Relaxed structures: Fm-3m KCl(100) on Fm-3m LiI(100)

8 cells of KCl(100) on 9 of LiI(100), with [010] along [011]; the film is strained by +1.5% and +1.5% in the plane and −0.1% along its normal. The learned potential PET-MAD placed the film on the substrate, for up to three pairs of terminations. DFT then relaxed up to 6 Å on each side of the interface, with the rest of the substrate held and the rest of the film rigid, and the same atoms of each slab alone.

The interface (48 Cl, 63 I, 48 K and 63 Li atoms), relaxed in r2SCAN+rVV10:
222
Lattice="12.6645 0 0 0 12.6645 0 0 0 50.4" pbc="T T F"
I 2.116 2.107 6.711
I 6.337 2.107 6.711
I 10.559 2.107 6.711
I 2.116 6.328 6.711
I 6.337 6.328 6.711
I 10.559 6.328 6.711
I 2.116 10.55 6.711
I 6.337 10.55 6.711
I 10.559 10.55 6.711
Li 0.005 0.001 6.977
Li 4.227 0.001 6.977
Li 8.448 0.001 6.977
Li 0.005 4.223 6.977
Li 4.227 4.223 6.977
Li 8.448 4.223 6.977
Li 0.005 8.444 6.977
Li 4.227 8.444 6.977
Li 8.448 8.444 6.977
Li 2.124 2.118 9.64
Li 6.346 2.118 9.64
Li 10.567 2.118 9.64
Li 2.124 6.339 9.64
Li 6.346 6.339 9.64
Li 10.567 6.339 9.64
Li 2.124 10.561 9.64
Li 6.346 10.561 9.64
Li 10.567 10.561 9.64
I 0.003 4.219 9.771
I 4.225 4.219 9.771
I 8.446 4.219 9.771
I 0.003 8.441 9.771
I 4.225 8.441 9.771
I 8.446 8.441 9.771
I 0.003 12.662 9.771
I 4.225 12.662 9.771
I 8.446 12.662 9.771
Li 0 0 12.69
Li 4.221 0 12.69
Li 8.443 0 12.69
I 2.111 2.111 12.69
I 6.332 2.111 12.69
I 10.554 2.111 12.69
Li 0 4.221 12.69
Li 4.221 4.221 12.69
Li 8.443 4.221 12.69
I 2.111 6.332 12.69
I 6.332 6.332 12.69
I 10.554 6.332 12.69
Li 0 8.443 12.69
Li 4.221 8.443 12.69
Li 8.443 8.443 12.69
I 2.111 10.554 12.69
I 6.332 10.554 12.69
I 10.554 10.554 12.69
I 0 0 15.675
I 4.221 0 15.675
I 8.443 0 15.675
Li 2.111 2.111 15.675
Li 6.332 2.111 15.675
Li 10.554 2.111 15.675
I 0 4.221 15.675
I 4.221 4.221 15.675
I 8.443 4.221 15.675
Li 2.111 6.332 15.675
Li 6.332 6.332 15.675
Li 10.554 6.332 15.675
I 0 8.443 15.675
I 4.221 8.443 15.675
I 8.443 8.443 15.675
Li 2.111 10.554 15.675
Li 6.332 10.554 15.675
Li 10.554 10.554 15.675
Li 0 0 18.66
Li 4.221 0 18.66
Li 8.443 0 18.66
I 2.111 2.111 18.66
I 6.332 2.111 18.66
I 10.554 2.111 18.66
Li 0 4.221 18.66
Li 4.221 4.221 18.66
Li 8.443 4.221 18.66
I 2.111 6.332 18.66
I 6.332 6.332 18.66
I 10.554 6.332 18.66
Li 0 8.443 18.66
Li 4.221 8.443 18.66
Li 8.443 8.443 18.66
I 2.111 10.554 18.66
I 6.332 10.554 18.66
I 10.554 10.554 18.66
I 4.215 0.023 21.591
I 8.45 0.005 21.607
Li 6.356 2.091 21.591
I 0.014 4.237 21.614
I 4.243 4.212 21.563
I 8.425 4.231 21.596
Li 2.104 6.331 21.637
I 4.193 8.423 21.617
I 8.458 8.444 21.594
I 12.65 8.454 21.562
Li 10.529 10.573 21.591
I 0.009 12.648 21.595
Li 2.033 2.165 21.673
Li 10.625 2.189 21.72
Li 10.612 6.25 21.672
Li 6.278 6.426 21.654
Li 2.196 10.504 21.674
Li 6.254 10.474 21.729
Li 12.653 0.006 24.345
Li 4.259 4.225 24.259
Li 8.373 4.263 24.347
Li 12.603 8.53 24.258
Li 4.217 0.022 24.351
Li 8.414 0.031 24.371
Li 8.496 8.472 24.361
I 10.578 2.126 24.636
I 2.077 6.297 24.633
I 6.313 10.548 24.625
I 2.115 2.112 24.682
I 6.328 2.127 24.686
I 10.552 6.338 24.682
I 6.313 6.353 24.683
I 2.105 10.542 24.686
I 10.551 10.559 24.677
Li 0.096 4.322 25.358
Li 4.011 8.263 25.372
Cl 0.353 4.601 27.737
Cl 3.728 7.984 27.745
K 3.658 4.65 27.974
K 0.4 7.91 27.97
K 0.433 1.445 28.078
K 9.854 4.695 28.074
K 6.873 7.894 28.092
K 3.639 11.133 28.091
Cl 3.637 1.54 28.206
K 6.791 1.526 28.189
Cl 6.766 4.685 28.195
Cl 9.954 7.899 28.197
Cl 0.428 11.022 28.198
K 9.93 11.053 28.18
Cl 9.922 1.52 28.283
Cl 6.801 11.057 28.305
K 0.411 4.669 31.142
Cl 3.552 4.735 31.135
Cl 0.474 7.818 31.129
Cl 0.441 1.541 31.222
K 3.604 1.524 31.234
K 6.763 4.688 31.23
Cl 9.947 4.71 31.22
K 3.625 7.877 31.167
Cl 6.75 7.85 31.224
K 9.939 7.866 31.23
K 0.429 11.02 31.228
Cl 3.587 10.998 31.223
Cl 6.745 1.537 31.288
K 9.919 1.525 31.272
K 6.772 11.026 31.283
Cl 9.943 11.011 31.289
K 0.429 1.531 34.341
Cl 3.595 1.531 34.341
K 6.761 1.531 34.341
Cl 9.928 1.531 34.341
Cl 0.429 4.697 34.341
K 3.595 4.697 34.341
Cl 6.761 4.697 34.341
K 9.928 4.697 34.341
K 0.429 7.863 34.341
Cl 3.595 7.863 34.341
K 6.761 7.863 34.341
Cl 9.928 7.863 34.341
Cl 0.429 11.029 34.341
K 3.595 11.029 34.341
Cl 6.761 11.029 34.341
K 9.928 11.029 34.341
Cl 0.429 1.531 37.457
K 3.595 1.531 37.457
Cl 6.761 1.531 37.457
K 9.928 1.531 37.457
K 0.429 4.697 37.457
Cl 3.595 4.697 37.457
K 6.761 4.697 37.457
Cl 9.928 4.697 37.457
Cl 0.429 7.863 37.457
K 3.595 7.863 37.457
Cl 6.761 7.863 37.457
K 9.928 7.863 37.457
K 0.429 11.029 37.457
Cl 3.595 11.029 37.457
K 6.761 11.029 37.457
Cl 9.928 11.029 37.457
K 0.441 1.539 40.577
Cl 3.591 1.529 40.575
K 6.774 1.539 40.577
Cl 9.923 1.529 40.575
Cl 0.424 4.695 40.575
K 3.607 4.705 40.577
Cl 6.757 4.695 40.575
K 9.94 4.705 40.577
K 0.441 7.871 40.577
Cl 3.591 7.862 40.575
K 6.774 7.871 40.577
Cl 9.923 7.862 40.575
Cl 0.424 11.028 40.575
K 3.607 11.037 40.577
Cl 6.757 11.028 40.575
K 9.94 11.037 40.577
Cl 0.431 1.529 43.689
K 3.598 1.531 43.67
Cl 6.763 1.529 43.689
K 9.93 1.531 43.67
K 0.432 4.697 43.67
Cl 3.597 4.695 43.689
K 6.764 4.697 43.67
Cl 9.929 4.695 43.689
Cl 0.431 7.861 43.689
K 3.598 7.864 43.67
Cl 6.763 7.861 43.689
K 9.93 7.864 43.67
K 0.432 11.03 43.67
Cl 3.597 11.027 43.689
K 6.764 11.03 43.67
Cl 9.929 11.027 43.689

The strained slab of Fm-3m KCl(100) alone (48 Cl and 48 K atoms), relaxed in r2SCAN+rVV10:
96
Lattice="12.6645 0 0 0 12.6645 0 0 0 28.8" pbc="T T F"
K 0.437 1.544 6.643
Cl 3.593 1.545 6.616
K 6.764 1.541 6.647
Cl 9.93 1.539 6.618
Cl 0.426 4.714 6.617
K 3.595 4.704 6.643
Cl 6.763 4.709 6.616
K 9.929 4.717 6.642
K 0.429 7.878 6.643
Cl 3.604 7.875 6.618
K 6.768 7.875 6.64
Cl 9.928 7.877 6.618
Cl 0.427 11.038 6.615
K 3.59 11.041 6.643
Cl 6.761 11.045 6.611
K 9.921 11.045 6.642
Cl 0.437 1.536 9.725
K 3.604 1.53 9.719
Cl 6.767 1.536 9.726
K 9.937 1.535 9.723
K 0.436 4.7 9.721
Cl 3.601 4.696 9.722
K 6.769 4.702 9.72
Cl 9.933 4.704 9.721
Cl 0.44 7.862 9.726
K 3.612 7.863 9.719
Cl 6.774 7.871 9.724
K 9.943 7.861 9.723
K 0.44 11.029 9.721
Cl 3.607 11.032 9.723
K 6.779 11.035 9.724
Cl 9.934 11.032 9.726
K 0.429 1.531 12.841
Cl 3.595 1.531 12.841
K 6.761 1.531 12.841
Cl 9.928 1.531 12.841
Cl 0.429 4.697 12.841
K 3.595 4.697 12.841
Cl 6.761 4.697 12.841
K 9.928 4.697 12.841
K 0.429 7.863 12.841
Cl 3.595 7.863 12.841
K 6.761 7.863 12.841
Cl 9.928 7.863 12.841
Cl 0.429 11.029 12.841
K 3.595 11.029 12.841
Cl 6.761 11.029 12.841
K 9.928 11.029 12.841
Cl 0.429 1.531 15.957
K 3.595 1.531 15.957
Cl 6.761 1.531 15.957
K 9.928 1.531 15.957
K 0.429 4.697 15.957
Cl 3.595 4.697 15.957
K 6.761 4.697 15.957
Cl 9.928 4.697 15.957
Cl 0.429 7.863 15.957
K 3.595 7.863 15.957
Cl 6.761 7.863 15.957
K 9.928 7.863 15.957
K 0.429 11.029 15.957
Cl 3.595 11.029 15.957
K 6.761 11.029 15.957
Cl 9.928 11.029 15.957
K 0.441 1.539 19.077
Cl 3.591 1.529 19.076
K 6.774 1.539 19.077
Cl 9.923 1.529 19.076
Cl 0.424 4.695 19.076
K 3.607 4.705 19.077
Cl 6.757 4.695 19.076
K 9.94 4.705 19.077
K 0.441 7.871 19.077
Cl 3.591 7.862 19.076
K 6.774 7.871 19.077
Cl 9.923 7.862 19.076
Cl 0.424 11.028 19.076
K 3.607 11.037 19.077
Cl 6.757 11.028 19.076
K 9.94 11.037 19.077
Cl 0.431 1.529 22.189
K 3.598 1.531 22.17
Cl 6.763 1.529 22.189
K 9.93 1.531 22.17
K 0.432 4.697 22.17
Cl 3.597 4.695 22.189
K 6.764 4.697 22.17
Cl 9.929 4.695 22.189
Cl 0.431 7.861 22.189
K 3.598 7.864 22.17
Cl 6.763 7.861 22.189
K 9.93 7.864 22.17
K 0.432 11.03 22.17
Cl 3.597 11.027 22.189
K 6.764 11.03 22.17
Cl 9.929 11.027 22.189
